Relaxed structures: amorphous Ba2Ta2O7 on 4H-SiC

The learned potential PET-MAD made the insulator by melting and quenching. DFT then relaxed each cell, the stacks only partly.

A periodic stack with two interfaces, and hydrogen caps where the channel is cut (Ba16C120H24O68Si120Ta16), relaxed in r2SCAN:
364
Lattice="9.2284 5.328 0 -9.2284 5.328 0 0 0 47.5525" pbc="T T T"
Si -0.007 5.311 0.025
Si -1.522 7.93 -0.002
Si -1.526 2.655 0.103
C 3.074 7.124 0.523
Si -0.002 10.631 0.547
C -3.078 1.784 0.632
C -4.614 4.445 0.592
C 1.559 4.416 0.552
C 4.637 4.458 0.55
C -6.128 7.093 0.618
C -3.077 7.095 0.604
C 0 1.768 0.699
C -7.674 4.441 0.682
C -1.541 4.426 0.661
C 0.008 7.084 0.654
C -1.534 9.713 0.67
Si -4.612 4.445 2.488
Si -1.546 4.441 2.525
Si 1.554 4.438 2.467
Si 4.611 4.446 2.457
Si -6.139 7.106 2.488
Si -3.079 7.097 2.49
Si 0.002 7.095 2.513
Si 3.076 7.101 2.456
Si 6.139 7.108 2.512
Si 0.003 1.789 2.589
Si -7.674 4.434 2.572
Si -1.551 9.745 2.574
C -1.538 0.888 3.142
C 1.538 0.888 3.142
C -6.152 3.552 3.142
C -3.076 3.552 3.142
C 0 3.552 3.142
C 3.076 3.552 3.142
C 6.152 3.552 3.142
C -4.614 6.216 3.142
C -1.538 6.216 3.142
C 1.538 6.216 3.142
C 4.614 6.216 3.142
C 0 8.88 3.142
Si -1.538 0.888 5.036
Si 1.538 0.888 5.036
Si -6.152 3.552 5.036
Si -3.076 3.552 5.036
Si 0 3.552 5.036
Si 3.076 3.552 5.036
Si 6.152 3.552 5.036
Si -4.614 6.216 5.036
Si -1.538 6.216 5.036
Si 1.538 6.216 5.036
Si 4.614 6.216 5.036
Si 0 8.88 5.036
C -3.076 1.776 5.666
C 0 1.776 5.666
C 3.076 1.776 5.666
C -7.69 4.44 5.666
C -4.614 4.44 5.666
C -1.538 4.44 5.666
C 1.538 4.44 5.666
C 4.614 4.44 5.666
C 7.69 4.44 5.666
C -3.076 7.104 5.666
C 0 7.104 5.666
C 3.076 7.104 5.666
Si -3.076 1.776 7.554
Si 0 1.776 7.554
Si 3.076 1.776 7.554
Si -7.69 4.44 7.554
Si -4.614 4.44 7.554
Si -1.538 4.44 7.554
Si 1.538 4.44 7.554
Si 4.614 4.44 7.554
Si 7.69 4.44 7.554
Si -3.076 7.104 7.554
Si 0 7.104 7.554
Si 3.076 7.104 7.554
C 0 0 8.178
C -4.614 2.664 8.178
C -1.538 2.664 8.178
C 1.538 2.664 8.178
C 4.614 2.664 8.178
C -6.152 5.328 8.178
C -3.076 5.328 8.178
C 0 5.328 8.178
C 3.076 5.328 8.178
C 6.152 5.328 8.178
C -1.538 7.992 8.178
C 1.538 7.992 8.178
Si 0 0 10.071
Si -4.614 2.664 10.071
Si -1.538 2.664 10.071
Si 1.538 2.664 10.071
Si 4.614 2.664 10.071
Si -6.152 5.328 10.071
Si -3.076 5.328 10.071
Si 0 5.328 10.071
Si 3.076 5.328 10.071
Si 6.152 5.328 10.071
Si -1.538 7.992 10.071
Si 1.538 7.992 10.071
C -3.076 1.776 10.702
C 0 1.776 10.702
C 3.076 1.776 10.702
C -7.69 4.44 10.702
C -4.614 4.44 10.702
C -1.538 4.44 10.702
C 1.538 4.44 10.702
C 4.614 4.44 10.702
C 7.69 4.44 10.702
C -3.076 7.104 10.702
C 0 7.104 10.702
C 3.076 7.104 10.702
H -3.076 1.776 11.772
H 0 1.776 11.772
H 3.076 1.776 11.772
H -7.69 4.44 11.772
H -4.614 4.44 11.772
H -1.538 4.44 11.772
H 1.538 4.44 11.772
H 4.614 4.44 11.772
H 7.69 4.44 11.772
H -3.076 7.104 11.772
H 0 7.104 11.772
H 3.076 7.104 11.772
H -3.076 1.776 15.632
H 0 1.776 15.632
H 3.076 1.776 15.632
H -7.69 4.44 15.632
H -4.614 4.44 15.632
H -1.538 4.44 15.632
H 1.538 4.44 15.632
H 4.614 4.44 15.632
H 7.69 4.44 15.632
H -3.076 7.104 15.632
H 0 7.104 15.632
H 3.076 7.104 15.632
C -3.076 1.776 16.702
C 0 1.776 16.702
C 3.076 1.776 16.702
C -7.69 4.44 16.702
C -4.614 4.44 16.702
C -1.538 4.44 16.702
C 1.538 4.44 16.702
C 4.614 4.44 16.702
C 7.69 4.44 16.702
C -3.076 7.104 16.702
C 0 7.104 16.702
C 3.076 7.104 16.702
Si 0 0 17.333
Si -4.614 2.664 17.333
Si -1.538 2.664 17.333
Si 1.538 2.664 17.333
Si 4.614 2.664 17.333
Si -6.152 5.328 17.333
Si -3.076 5.328 17.333
Si 0 5.328 17.333
Si 3.076 5.328 17.333
Si 6.152 5.328 17.333
Si -1.538 7.992 17.333
Si 1.538 7.992 17.333
C 0 0 19.227
C -4.614 2.664 19.227
C -1.538 2.664 19.227
C 1.538 2.664 19.227
C 4.614 2.664 19.227
C -6.152 5.328 19.227
C -3.076 5.328 19.227
C 0 5.328 19.227
C 3.076 5.328 19.227
C 6.152 5.328 19.227
C -1.538 7.992 19.227
C 1.538 7.992 19.227
Si -3.076 1.776 19.85
Si 0 1.776 19.85
Si 3.076 1.776 19.85
Si -7.69 4.44 19.85
Si -4.614 4.44 19.85
Si -1.538 4.44 19.85
Si 1.538 4.44 19.85
Si 4.614 4.44 19.85
Si 7.69 4.44 19.85
Si -3.076 7.104 19.85
Si 0 7.104 19.85
Si 3.076 7.104 19.85
C -3.076 1.776 21.738
C 0 1.776 21.738
C 3.076 1.776 21.738
C -7.69 4.44 21.738
C -4.614 4.44 21.738
C -1.538 4.44 21.738
C 1.538 4.44 21.738
C 4.614 4.44 21.738
C 7.69 4.44 21.738
C -3.076 7.104 21.738
C 0 7.104 21.738
C 3.076 7.104 21.738
Si -1.538 0.888 22.369
Si 1.538 0.888 22.369
Si -6.152 3.552 22.369
Si -3.076 3.552 22.369
Si 0 3.552 22.369
Si 3.076 3.552 22.369
Si 6.152 3.552 22.369
Si -4.614 6.216 22.369
Si -1.538 6.216 22.369
Si 1.538 6.216 22.369
Si 4.614 6.216 22.369
Si 0 8.88 22.369
C -1.538 0.888 24.262
C 1.538 0.888 24.262
C -6.152 3.552 24.262
C -3.076 3.552 24.262
C 0 3.552 24.262
C 3.076 3.552 24.262
C 6.152 3.552 24.262
C -4.614 6.216 24.262
C -1.538 6.216 24.262
C 1.538 6.216 24.262
C 4.614 6.216 24.262
C 0 8.88 24.262
Si 1.538 4.449 24.843
Si -6.147 7.098 24.841
Si -3.086 1.781 24.949
Si -0.011 1.766 24.872
Si -4.62 4.436 24.886
Si -1.544 4.434 24.882
Si 4.626 4.447 24.877
Si 7.697 4.452 24.944
Si -3.07 7.111 24.868
Si -0.013 7.099 24.875
Si 3.073 7.105 24.897
Si -7.678 4.435 24.956
C 4.625 4.446 26.732
C -4.614 4.46 26.738
C -3.074 7.118 26.733
C -0.045 7.077 26.736
C -0.013 1.772 26.791
C 3.083 1.789 26.75
C -1.541 4.422 26.756
C 1.539 4.45 26.771
C 3.031 7.092 26.766
C -7.648 4.441 26.903
C 7.708 4.489 26.87
C 6.115 7.122 26.87
Si 1.532 2.66 27.022
Si 4.632 2.688 27.306
Si -3.077 5.323 27.306
Si -0.029 5.296 27.358
Si 3.111 5.333 27.374
Si 1.476 7.937 27.412
Si -1.55 8.025 27.378
Si -1.552 2.674 27.486
Si 6.116 5.335 27.515
Si -6.059 5.375 27.507
Si 4.514 8.039 27.456
Si -9.169 5.359 27.596
O -3.075 5.391 28.931
O 0.013 5.211 29.036
O 3.162 5.208 28.976
O 1.136 7.719 29.004
O -4.557 7.987 28.956
O -1.54 7.979 29.028
O 4.194 8.203 29.016
O -1.416 2.704 29.082
O 5.882 5.25 29.126
O -5.759 5.704 29.085
O 0.26 0.231 29.179
Ta -0.401 6.771 30.048
Ta 4.304 4.307 30.309
Ta -3.884 6.498 30.282
Ba -7.17 4.14 30.566
Ba -3.345 2.359 30.654
Ba 0.464 2.584 30.89
O -2.062 6.328 30.998
O 2.719 3.798 31.098
O -3.861 8.181 31.224
O 0.591 7.092 31.514
O -4.735 5.462 31.62
O 4.832 5.511 31.624
O -1.555 2.82 32.612
Ba 6.979 4.065 32.809
O -6.141 3.625 32.922
Ba 2.559 5.907 32.933
O 0.372 9.94 32.881
Ta -4.984 5.063 33.568
O 1.239 3.857 33.714
O -4.823 6.894 34.043
O -3.427 4.236 34.084
O 6.143 6.384 34.176
Ta -2.254 2.646 34.298
Ta 1.366 9.212 34.275
O 1.163 7.392 34.473
O -6.252 4.847 35.032
O -0.587 2.123 35.121
O -2.75 8.334 35.21
Ta 0.985 3.183 35.362
Ta -4.563 8.019 35.703
O 0.383 9.643 35.781
O 2.542 2.314 35.874
O 4.305 4.447 36.197
Ba -0.645 6.93 36.331
O -2.709 3.023 36.405
O 0.756 4.607 36.498
Ba 7.2 5.328 36.48
O -4.422 7.035 37.226
Ba -6.684 5.507 37.416
O 0.146 1.186 37.691
O -2.325 5.335 38.016
Ta -2.739 3.579 38.181
Ba 2.7 5.231 38.156
O -1.167 8.883 38.275
O 1.15 7.342 38.361
O -2.445 1.428 38.728
O -4.569 3.617 38.88
Ta -0.62 1.549 39.27
O -1.089 3.427 39.334
Ta 0.261 8.557 39.422
Ba -3.182 7.549 39.463
O 3.758 3.419 39.794
O -7.25 4.25 39.977
O 1.17 1.967 40.137
O 8.806 5.268 40.46
Ta -5.154 4.377 40.645
O -0.612 7.562 40.636
O -3.578 5.299 40.774
Ta 2.562 3.057 41.145
O 1.606 4.603 41.175
Ba -0.968 5.16 41.397
O -6.08 6.03 41.352
Ta -8.014 5.59 41.572
O -5.129 3.293 42.057
O 0.99 1.704 42.733
O 3.507 3.21 42.748
O 1.2 9.625 42.856
O -2.666 7.141 43.5
O -2.796 1.723 43.59
O 0.045 6.386 43.574
O -1.904 4.437 43.767
Ba -5.049 6.224 44.042
Ba 2.518 7.516 44.023
Ba 5.561 4.298 44.113
Ba 1.358 4.06 44.293
Ta -1.46 6.328 44.652
Ta -2.748 3.046 44.772
Ba -8.923 5.427 45.031
O -4.389 2.779 45.822
O 3.092 5.396 45.754
O -4.622 7.983 45.849
O -6.327 5.21 45.903
O -2.977 5.251 45.875
O -1.519 7.852 45.907
O 1.276 8.262 45.938
O 1.397 2.318 45.954
O -1.402 2.593 45.989
O -0.18 5.344 45.972
O 6.603 5.402 45.975
Si 3.098 5.338 47.38
Si 1.567 2.601 47.524
Si -4.597 2.689 47.5
Si 4.618 2.668 47.454
Si -6.155 5.332 47.491
Si -3.069 5.322 47.532
Si 6.211 5.342 47.521
Si 1.487 8.011 47.501

A periodic stack with two interfaces, and hydrogen caps where the channel is cut (Ba16C120H24O68Si120Ta16), relaxed in r2SCAN:
364
Lattice="9.2284 5.328 0 -9.2284 5.328 0 0 0 48.0594" pbc="T T T"
Si 1.546 2.664 0.037
Si -3.085 5.319 0.015
Si -6.183 5.357 0.008
Si -4.627 7.97 0.021
Si 3.085 5.341 0.4
C 0.019 1.784 0.637
C -4.637 4.414 0.56
C 4.624 4.434 0.646
C 1.501 4.469 0.573
C -3.081 7.107 0.636
C -0.017 7.112 0.583
C 3.072 7.114 0.644
C 6.172 7.077 0.621
C 1.541 9.745 0.602
C -1.505 9.772 0.572
C 3.075 1.79 0.67
C -1.564 4.431 0.663
Si -3.067 1.773 2.493
Si 0.003 1.769 2.503
Si -4.616 4.432 2.478
Si -1.546 4.441 2.513
Si 1.52 4.444 2.543
Si -6.152 7.098 2.528
Si -3.074 7.1 2.508
Si -0.011 7.11 2.482
Si 3.076 7.117 2.546
Si -1.523 9.772 2.482
Si 1.533 9.761 2.487
Si 4.625 4.438 2.558
C -1.538 0.888 3.142
C 1.538 0.888 3.142
C -6.152 3.552 3.142
C -3.076 3.552 3.142
C 0 3.552 3.142
C 3.076 3.552 3.142
C 6.152 3.552 3.142
C -4.614 6.216 3.142
C -1.538 6.216 3.142
C 1.538 6.216 3.142
C 4.614 6.216 3.142
C 0 8.88 3.142
Si -1.538 0.888 5.036
Si 1.538 0.888 5.036
Si -6.152 3.552 5.036
Si -3.076 3.552 5.036
Si 0 3.552 5.036
Si 3.076 3.552 5.036
Si 6.152 3.552 5.036
Si -4.614 6.216 5.036
Si -1.538 6.216 5.036
Si 1.538 6.216 5.036
Si 4.614 6.216 5.036
Si 0 8.88 5.036
C -3.076 1.776 5.666
C 0 1.776 5.666
C 3.076 1.776 5.666
C -7.69 4.44 5.666
C -4.614 4.44 5.666
C -1.538 4.44 5.666
C 1.538 4.44 5.666
C 4.614 4.44 5.666
C 7.69 4.44 5.666
C -3.076 7.104 5.666
C 0 7.104 5.666
C 3.076 7.104 5.666
Si -3.076 1.776 7.554
Si 0 1.776 7.554
Si 3.076 1.776 7.554
Si -7.69 4.44 7.554
Si -4.614 4.44 7.554
Si -1.538 4.44 7.554
Si 1.538 4.44 7.554
Si 4.614 4.44 7.554
Si 7.69 4.44 7.554
Si -3.076 7.104 7.554
Si 0 7.104 7.554
Si 3.076 7.104 7.554
C 0 0 8.178
C -4.614 2.664 8.178
C -1.538 2.664 8.178
C 1.538 2.664 8.178
C 4.614 2.664 8.178
C -6.152 5.328 8.178
C -3.076 5.328 8.178
C 0 5.328 8.178
C 3.076 5.328 8.178
C 6.152 5.328 8.178
C -1.538 7.992 8.178
C 1.538 7.992 8.178
Si 0 0 10.071
Si -4.614 2.664 10.071
Si -1.538 2.664 10.071
Si 1.538 2.664 10.071
Si 4.614 2.664 10.071
Si -6.152 5.328 10.071
Si -3.076 5.328 10.071
Si 0 5.328 10.071
Si 3.076 5.328 10.071
Si 6.152 5.328 10.071
Si -1.538 7.992 10.071
Si 1.538 7.992 10.071
C -3.076 1.776 10.702
C 0 1.776 10.702
C 3.076 1.776 10.702
C -7.69 4.44 10.702
C -4.614 4.44 10.702
C -1.538 4.44 10.702
C 1.538 4.44 10.702
C 4.614 4.44 10.702
C 7.69 4.44 10.702
C -3.076 7.104 10.702
C 0 7.104 10.702
C 3.076 7.104 10.702
H -3.076 1.776 11.772
H 0 1.776 11.772
H 3.076 1.776 11.772
H -7.69 4.44 11.772
H -4.614 4.44 11.772
H -1.538 4.44 11.772
H 1.538 4.44 11.772
H 4.614 4.44 11.772
H 7.69 4.44 11.772
H -3.076 7.104 11.772
H 0 7.104 11.772
H 3.076 7.104 11.772
H -3.076 1.776 15.632
H 0 1.776 15.632
H 3.076 1.776 15.632
H -7.69 4.44 15.632
H -4.614 4.44 15.632
H -1.538 4.44 15.632
H 1.538 4.44 15.632
H 4.614 4.44 15.632
H 7.69 4.44 15.632
H -3.076 7.104 15.632
H 0 7.104 15.632
H 3.076 7.104 15.632
C -3.076 1.776 16.702
C 0 1.776 16.702
C 3.076 1.776 16.702
C -7.69 4.44 16.702
C -4.614 4.44 16.702
C -1.538 4.44 16.702
C 1.538 4.44 16.702
C 4.614 4.44 16.702
C 7.69 4.44 16.702
C -3.076 7.104 16.702
C 0 7.104 16.702
C 3.076 7.104 16.702
Si 0 0 17.333
Si -4.614 2.664 17.333
Si -1.538 2.664 17.333
Si 1.538 2.664 17.333
Si 4.614 2.664 17.333
Si -6.152 5.328 17.333
Si -3.076 5.328 17.333
Si 0 5.328 17.333
Si 3.076 5.328 17.333
Si 6.152 5.328 17.333
Si -1.538 7.992 17.333
Si 1.538 7.992 17.333
C 0 0 19.227
C -4.614 2.664 19.227
C -1.538 2.664 19.227
C 1.538 2.664 19.227
C 4.614 2.664 19.227
C -6.152 5.328 19.227
C -3.076 5.328 19.227
C 0 5.328 19.227
C 3.076 5.328 19.227
C 6.152 5.328 19.227
C -1.538 7.992 19.227
C 1.538 7.992 19.227
Si -3.076 1.776 19.85
Si 0 1.776 19.85
Si 3.076 1.776 19.85
Si -7.69 4.44 19.85
Si -4.614 4.44 19.85
Si -1.538 4.44 19.85
Si 1.538 4.44 19.85
Si 4.614 4.44 19.85
Si 7.69 4.44 19.85
Si -3.076 7.104 19.85
Si 0 7.104 19.85
Si 3.076 7.104 19.85
C -3.076 1.776 21.738
C 0 1.776 21.738
C 3.076 1.776 21.738
C -7.69 4.44 21.738
C -4.614 4.44 21.738
C -1.538 4.44 21.738
C 1.538 4.44 21.738
C 4.614 4.44 21.738
C 7.69 4.44 21.738
C -3.076 7.104 21.738
C 0 7.104 21.738
C 3.076 7.104 21.738
Si -1.538 0.888 22.369
Si 1.538 0.888 22.369
Si -6.152 3.552 22.369
Si -3.076 3.552 22.369
Si 0 3.552 22.369
Si 3.076 3.552 22.369
Si 6.152 3.552 22.369
Si -4.614 6.216 22.369
Si -1.538 6.216 22.369
Si 1.538 6.216 22.369
Si 4.614 6.216 22.369
Si 0 8.88 22.369
C -1.538 0.888 24.262
C 1.538 0.888 24.262
C -6.152 3.552 24.262
C -3.076 3.552 24.262
C 0 3.552 24.262
C 3.076 3.552 24.262
C 6.152 3.552 24.262
C -4.614 6.216 24.262
C -1.538 6.216 24.262
C 1.538 6.216 24.262
C 4.614 6.216 24.262
C 0 8.88 24.262
Si -0.001 1.763 24.888
Si -4.611 4.447 24.933
Si -1.551 4.433 24.861
Si 1.552 4.434 24.851
Si 4.618 4.444 24.88
Si 7.688 4.444 24.877
Si -6.151 7.092 24.924
Si -3.087 7.107 24.908
Si -0.005 7.115 24.852
Si 3.084 7.114 24.916
Si 6.154 7.101 24.882
Si 1.544 9.76 24.936
C -3.068 1.776 26.749
C 4.616 4.453 26.74
C 7.693 4.451 26.739
C -0.005 1.759 26.76
C -1.543 4.421 26.798
C 1.563 4.433 26.787
C -4.581 4.452 26.827
C -6.153 7.09 26.827
C -3.09 7.121 26.793
C -0.025 7.107 26.77
C 3.089 7.117 26.811
C 1.536 9.732 26.84
Si 0.005 5.318 26.987
Si -1.537 2.626 27.395
Si 1.521 2.625 27.404
Si -4.58 2.676 27.419
Si 4.605 2.696 27.41
Si 6.156 5.333 27.354
Si 3.111 5.351 27.402
Si -1.574 8.03 27.374
Si 0.001 10.637 27.407
Si -6.142 5.285 27.525
Si -3.06 5.375 27.533
Si 1.533 7.939 27.523
O -4.397 2.616 29.049
O -1.581 2.591 29.042
O 1.354 2.643 29.01
O 4.604 2.896 29.038
O 3.167 5.249 29.028
O 6.16 5.334 29.004
O 9.092 5.349 29.05
O -1.503 8.184 29.001
O -6.113 5.186 29.115
O -2.82 5.49 29.11
O 1.384 7.651 29.088
Ta 4.469 4.495 30.265
Ta -1.406 9.62 30.347
Ta 0.247 1.922 30.45
Ta -3.098 2.098 30.393
Ba -0.613 5.874 30.388
O -1.496 0.917 30.997
Ba -5.044 6.467 30.985
O 6.174 3.788 31.136
Ba 2.359 8.821 31.144
O 4.851 6.208 31.151
O 1.482 0.957 31.322
O -0.054 3.481 31.315
O -0.283 8.694 31.401
O -3.252 3.495 31.499
O 3.526 3.731 31.584
O -5.714 5.201 33.241
O 6.743 6.538 33.588
O 3.441 7.504 33.575
Ba 4.562 5.012 33.823
O 0.609 0.468 34.193
Ba -3.459 3.57 34.195
Ta -6.788 5.234 34.744
Ta -1.088 1.079 34.754
O 1.391 8.81 35.167
O 2.433 5.591 35.312
Ta 2.873 7.558 35.347
O -1.029 2.718 35.515
O -6.429 6.729 35.698
O -5.523 4.073 35.804
O 7.421 5.295 36.097
O 4.618 6.926 36.069
O 4.611 4.321 36.571
Ta 3.005 5.294 37.18
O 2.193 7.1 37.349
Ta 5.981 5.663 37.547
Ba -0.103 8.715 37.463
O -2.306 7.213 37.643
Ba -5.38 7.292 37.849
O 2.045 3.942 37.936
O -2.701 2.025 38.037
Ba -0.185 2.575 38.187
Ba -5.046 3.099 38.612
O -7.656 5.38 38.629
O 4.293 5.803 38.601
O 7.016 4.667 38.668
O -0.878 4.86 38.983
Ta -2.29 6.043 39.042
O -4.028 5.408 39.188
O 0.524 8.561 40.15
Ta -7.655 4.784 40.399
O -2.086 6.862 40.7
O -6.036 4.089 40.922
O 2.33 1.407 41.042
Ba -1.951 9.477 41.117
Ba 0.349 5.793 41.258
O 4.626 3.448 41.382
O 0.084 3.179 41.583
O 0.229 0.146 41.691
Ba -4.505 6.213 41.861
O 5.535 6.13 42.131
Ta 1.027 1.861 42.353
Ta 4.248 4.898 42.453
O 2.56 5.658 42.511
O 2.057 2.676 43.823
O -6.842 5.423 43.91
O -0.277 6.357 43.898
O 0.035 1.225 44.037
O 7.169 4.226 43.953
O -2.354 4.4 43.965
O 4.488 4.389 44.276
O -3.109 7.039 44.297
Ba 0.351 8.871 44.385
Ba -2.423 1.591 44.507
Ba -4.87 4.178 44.893
Ta -1.74 5.781 44.96
Ba 1.921 5.137 45.069
Ta 1.581 1.232 45.199
Ta 6 3.475 45.19
O -1.679 7.967 46.342
O 0.262 0.16 46.367
O -1.466 2.687 46.441
O 6.166 5.063 46.421
O -0.302 5.358 46.395
O -6.307 5.592 46.447
O 4.622 7.664 46.41
O 1.62 7.834 46.357
O 1.647 2.756 46.462
O 4.635 2.752 46.471
O -3.059 5.356 46.453
Si 0.053 0.033 48.004
Si -1.524 2.666 48.01
Si -0.115 5.349 48.023
Si 6.181 5.32 48.039
Si 4.646 7.916 47.99
Si -1.556 7.99 48.01
Si 1.535 7.969 47.953
